Relaxed point defects in ScTi3N4 (Cmmm)

Each is one defect in a periodic cell, named by the atoms that it adds and removes. Nearby atoms may have rearranged, and its site needn't be the most stable one. Unless it was free, the lattice is the bulk crystal's, which may come from another functional.

One Sc vacancy (N48Sc11Ti36), relaxed in r2SCAN:
95
Lattice="6.0774 -8.5791 0 6.0774 8.5791 0 -6.0774 0 9.093" pbc="T T T"
N 6.077 -6.371 0
Sc 3.039 -4.29 0
Ti 6.077 -4.236 0
N 6.077 -2.169 0
N 3.027 -2.103 0
N 9.128 -2.103 0
Ti 2.962 0 0
Sc 6.077 0 0
Ti 9.193 0 0
N 3.027 2.103 0
N 9.128 2.103 0
N 6.077 2.169 0
Ti 6.077 4.236 0
Sc 3.039 4.29 0
N 6.077 6.371 0
Ti 4.6 -6.489 1.461
N 4.614 -4.286 1.51
N 7.541 -4.286 1.51
Ti 1.477 -2.09 1.461
Ti 4.547 -2.117 1.527
Ti 7.608 -2.117 1.527
N 1.622 0 1.538
N 4.507 0 1.521
N 7.647 0 1.521
N 10.533 0 1.538
Ti 1.477 2.09 1.461
Ti 4.547 2.117 1.527
Ti 7.608 2.117 1.527
N 4.614 4.286 1.51
N 7.541 4.286 1.51
Ti 4.6 6.489 1.461
Sc 0 0 2.949
N 3.042 -6.472 3.029
Sc 3.039 -4.29 3.023
Ti 6.077 -4.286 3.02
N 0 -2.173 3.009
N 6.077 -2.177 3.038
N 3.036 -2.107 3.029
Ti 3.056 0 3.045
Ti 9.099 0 3.045
N 3.036 2.107 3.029
N 0 2.173 3.009
N 6.077 2.177 3.038
Sc 3.039 4.29 3.023
Ti 6.077 4.286 3.02
N 3.042 6.472 3.029
Sc 6.077 0 3.057
Ti 4.563 -6.433 4.521
N 1.467 -4.29 4.547
N 4.61 -4.29 4.547
Ti 1.514 -2.146 4.521
N -1.566 0 4.528
N 1.566 0 4.528
Ti 1.514 2.146 4.521
N 1.467 4.29 4.547
N 4.61 4.29 4.547
Ti 4.563 6.433 4.521
Ti 1.514 -6.433 4.572
Ti 4.563 -2.146 4.572
N 4.512 0 4.565
N 7.643 0 4.565
Ti 4.563 2.146 4.572
Ti 1.514 6.433 4.572
Ti -3.021 0 6.048
Sc 0 0 6.036
Ti 3.021 0 6.048
N 3.036 -6.472 6.064
Ti 0 -4.286 6.073
Sc 3.039 -4.29 6.07
N 0 -2.177 6.055
N 6.077 -2.173 6.084
N 3.042 -2.107 6.064
Sc 6.077 0 6.144
N 3.042 2.107 6.064
N 0 2.177 6.055
N 6.077 2.173 6.084
Ti 0 4.286 6.073
Sc 3.039 4.29 6.07
N 3.036 6.472 6.064
Ti 1.477 -6.489 7.632
N -1.463 -4.286 7.583
N 1.463 -4.286 7.583
Ti -1.531 -2.117 7.566
Ti 1.531 -2.117 7.566
Ti 4.6 -2.09 7.632
N -4.456 0 7.555
N -1.57 0 7.572
N 1.57 0 7.572
N 4.456 0 7.555
Ti -1.531 2.117 7.566
Ti 1.531 2.117 7.566
Ti 4.6 2.09 7.632
N -1.463 4.286 7.583
N 1.463 4.286 7.583
Ti 1.477 6.489 7.632

One Ti vacancy (N48Sc12Ti35), relaxed in r2SCAN:
95
Lattice="6.0774 -8.5791 0 6.0774 8.5791 0 -6.0774 0 9.093" pbc="T T T"
Ti 6.102 -4.327 0.041
N 9.117 -2.112 0.005
Sc 0.038 0.046 0.033
Ti 3.014 0.037 0.041
Sc 3.001 4.243 0.033
N 6.076 6.402 0.005
Ti 4.622 -6.412 1.516
N 4.613 -4.292 1.516
N 7.509 -4.15 1.516
Ti 1.501 -2.194 1.516
Ti 4.558 -2.145 1.516
Ti 7.615 -2.095 1.516
N 1.607 -0.139 1.516
N 4.503 0.002 1.516
N 7.649 0.012 1.516
N 10.594 0.012 1.516
Ti 4.495 2.123 1.516
Ti 7.597 2.145 1.516
N 4.6 4.277 1.516
N 7.545 4.277 1.516
Ti 4.558 6.434 1.516
N 3.04 -6.471 3.035
Sc 3.046 -4.303 3.037
Ti 6.102 -4.327 2.99
N -0.001 -2.177 3.026
N 6.072 -2.174 3.035
N 3.044 -2.115 3.035
Sc 0.038 0.046 2.998
Ti 3.014 0.037 2.99
Sc 6.07 0.014 3.037
Ti 9.129 0.02 3.036
N 6.076 2.181 3.035
Sc 3.001 4.243 2.998
Ti 6.065 4.27 3.036
N 3.04 6.467 3.026
N 3.113 2.086 3.097
N -0.075 2.203 3.097
Ti 1.523 -2.144 4.536
Ti 7.593 -2.146 4.536
N -1.566 0.003 4.539
N 1.575 0.004 4.532
Ti 1.519 2.145 4.488
N 1.463 4.286 4.532
N 4.605 4.287 4.539
Ti 4.558 6.434 4.534
Ti 1.519 -6.434 4.561
Ti 4.527 -6.442 4.566
N 1.464 -4.293 4.551
N 4.608 -4.282 4.551
Ti 4.558 -2.145 4.561
N 4.508 -0.008 4.551
N 7.652 0.004 4.551
Ti 4.589 2.153 4.566
Sc 0.007 0 6.045
Ti 3.043 -0.001 6.043
N 3.029 2.109 6.044
N 0.009 2.18 6.044
Ti -0.004 4.29 6.043
Sc 3.031 4.29 6.045
N 3.029 -6.47 6.08
Ti -0.004 -4.289 6.081
Sc 3.031 -4.289 6.079
N 0.001 -2.178 6.06
N 6.078 -2.178 6.064
N 3.038 -2.112 6.064
Ti -3.034 -0.001 6.081
Sc 6.085 0 6.079
N 6.087 2.18 6.08
N 3.038 6.467 6.06
Ti 1.519 -6.434 7.636
N -1.47 -4.282 7.573
N 1.463 -4.293 7.592
Ti -1.519 -2.145 7.563
Ti 1.515 -2.146 7.588
Ti 4.558 -2.145 7.59
N -4.502 0.004 7.592
N -1.569 -0.008 7.573
N 1.575 0.004 7.573
N 4.511 0.003 7.585
Ti 1.519 2.145 7.563
Ti 4.527 2.137 7.558
Ti -1.488 2.153 7.558
N -1.473 4.287 7.585
N 1.464 4.286 7.573
Ti 1.523 6.435 7.588
N -0.075 -6.376 9.027
N -2.964 2.086 9.027
N -0.006 -2.174 9.089
N -3.033 -2.115 9.089
Sc -0.007 0.014 9.087
Ti 3.051 0.02 9.088
N 3.04 2.108 9.089
N -0.001 2.181 9.089
Ti -0.013 4.27 9.088
Sc 3.046 4.276 9.087

One N vacancy (N47Sc12Ti36), relaxed in r2SCAN:
95
Lattice="6.0774 -8.5791 0 6.0774 8.5791 0 -6.0774 0 9.093" pbc="T T T"
Sc 3.049 -4.299 0
Sc 9.106 -4.299 0
Ti 6.077 -4.226 0
N 6.077 -2.19 0
N 3.04 -2.11 0
N 9.115 -2.11 0
Ti 3.03 0.015 0
Sc 6.077 -0.013 0
Ti 9.125 0.015 0
N 3.031 2.11 0
N 9.124 2.11 0
N 6.077 2.181 0
Ti 6.077 4.313 0
N 6.077 6.417 0
Sc 6.077 8.549 0
N 4.611 -4.302 1.514
N 7.544 -4.302 1.514
Ti 4.568 -2.156 1.517
Ti 7.587 -2.156 1.517
Ti 1.516 -2.135 1.518
N 1.572 0.004 1.518
N 4.505 -0.001 1.515
N 7.65 -0.001 1.515
N 10.582 0.004 1.518
Ti 4.547 2.146 1.5
Ti 7.608 2.146 1.5
N 4.613 4.292 1.513
N 7.542 4.292 1.513
Ti 4.561 6.444 1.518
Ti 4.484 -6.447 1.584
Ti 1.593 2.132 1.584
N 3.027 -6.466 3.035
Sc 3.039 -4.278 3.03
Ti 6.077 -4.309 3.013
N 0 -2.177 3.032
N 6.077 -2.18 3.029
N 3.04 -2.11 3.036
Sc 0 0.01 3.023
Ti 3.033 -0.012 3.024
Sc 6.077 0.01 3.031
Ti 9.121 -0.012 3.024
N 3.05 2.113 3.035
N 0 2.175 3.032
N 6.077 2.182 3.023
Sc 3.038 4.301 3.03
Ti 6.077 4.277 3.033
N 3.038 6.469 3.036
Ti 1.52 -6.431 4.549
Ti 4.557 -6.431 4.544
N 1.464 -4.287 4.546
N 4.613 -4.287 4.547
Ti -1.508 -2.147 4.549
Ti 1.508 -2.147 4.549
Ti 4.569 -2.147 4.545
Ti 7.586 -2.147 4.545
N -1.571 -0.006 4.547
N 1.571 -0.006 4.547
N 4.506 -0.006 4.546
N 7.649 -0.006 4.546
Ti 1.52 2.148 4.544
Ti 4.557 2.148 4.549
N 1.464 4.292 4.547
N 4.613 4.292 4.546
N 3.05 -6.466 6.058
Ti 0 -4.309 6.08
Sc 3.038 -4.278 6.063
N 0 -2.18 6.064
N 6.077 -2.177 6.061
N 3.038 -2.11 6.057
Ti -3.044 -0.012 6.069
Sc 0 0.01 6.062
Ti 3.044 -0.012 6.069
Sc 6.077 0.01 6.07
N 3.027 2.113 6.058
N 0 2.182 6.07
N 6.077 2.175 6.061
Ti 0 4.277 6.06
Sc 3.039 4.301 6.063
N 3.04 6.469 6.057
Ti 1.593 -6.447 7.509
Ti 4.484 2.132 7.509
N -1.466 -4.302 7.579
N 1.466 -4.302 7.579
Ti -1.51 -2.156 7.576
Ti 1.51 -2.156 7.576
Ti 4.561 -2.135 7.575
N -4.505 0.004 7.576
N -1.573 -0.001 7.578
N 1.573 -0.001 7.578
N 4.505 0.004 7.576
Ti -1.53 2.146 7.593
Ti 1.53 2.146 7.593
N -1.464 4.292 7.58
N 1.464 4.292 7.58
Ti 1.516 6.444 7.575
